Relaxed structures: InAs0.1875P0.8125/In0.875Ga0.125P on InP(001)

Each layer is strained to the substrate's lattice, and an alloy is one quasirandom cell.

A superlattice of the two layers (As5Ga3In45P43), relaxed in r2SCAN:
96
Lattice="8.3226 0 0 0 8.3226 0 0 0 35.1885" pbc="T T T"
In 8.287 0.006 0.689
In 4.197 8.318 0.724
In 0.009 4.159 0.766
In 4.154 4.17 0.768
P 6.24 4.169 2.221
As 2.075 8.314 2.235
P 6.248 8.316 2.223
P 2.084 4.172 2.25
In 2.121 2.118 3.739
In 6.206 2.088 3.679
In 6.244 6.234 3.715
In 2.079 6.206 3.778
P 4.182 2.096 5.224
As 8.306 2.095 5.226
P 4.181 6.228 5.22
P 8.303 6.225 5.224
In 4.171 4.164 6.724
In 4.203 8.322 6.676
In 8.278 8.28 6.714
In 8.315 4.201 6.764
P 2.089 4.168 8.215
P 6.235 4.167 8.218
As 2.089 8.318 8.211
P 6.232 8.317 8.216
In 2.077 2.119 9.73
In 6.244 2.085 9.683
In 2.082 6.205 9.738
In 6.239 6.238 9.691
P 4.176 2.093 11.175
P 8.306 2.086 11.191
P 4.176 6.23 11.172
P 8.306 6.237 11.19
In 4.2 8.316 12.619
In 8.28 0 12.666
In 4.173 4.169 12.654
In 8.309 4.162 12.674
P 2.09 4.173 14.117
P 6.23 4.171 14.142
As 2.106 8.313 14.168
P 6.211 8.312 14.171
In 2.152 2.147 15.639
In 6.17 2.099 15.609
In 2.107 6.176 15.68
In 6.212 6.221 15.652
As 8.316 2.084 17.082
P 8.316 6.233 17.093
P 4.168 2.195 17.192
P 4.165 6.126 17.195
In 4.156 0.001 18.546
Ga 4.166 4.161 18.573
In 8.315 4.194 18.597
In 0.005 8.285 18.585
P 2.188 4.155 19.947
P 6.131 4.163 19.947
P 2.091 0.005 20.032
P 6.231 8.32 20.014
In 6.212 6.227 21.448
In 2.101 2.099 21.484
In 6.222 2.095 21.45
In 2.109 6.223 21.45
P 8.302 2.088 22.93
P 4.163 6.243 22.935
P 8.319 6.232 22.884
P 4.182 2.079 22.966
In 4.186 4.179 24.404
In 8.298 4.182 24.387
In 4.182 8.303 24.411
In 8.297 8.299 24.396
P 2.086 0.001 25.84
P 2.077 4.161 25.809
P 6.245 4.263 25.903
P 6.231 8.218 25.933
In 2.102 2.098 27.281
In 6.226 2.096 27.281
In 2.098 6.225 27.279
Ga 6.228 6.221 27.283
P 8.222 6.243 28.606
P 0.002 2.077 28.697
P 4.263 6.148 28.687
P 4.165 2.18 28.778
Ga 4.186 4.184 30.092
In 8.309 4.183 30.101
In 4.185 8.303 30.108
In 8.3 8.298 30.111
P 2.19 4.187 31.442
P 6.141 4.165 31.473
P 2.082 8.306 31.541
P 6.242 0 31.593
In 2.106 2.108 32.955
In 6.22 2.119 32.993
In 2.101 6.22 32.99
In 6.225 6.207 32.996
P 0.009 2.115 34.426
P 0.001 6.211 34.443
P 4.154 2.096 34.474
P 4.164 6.23 34.473
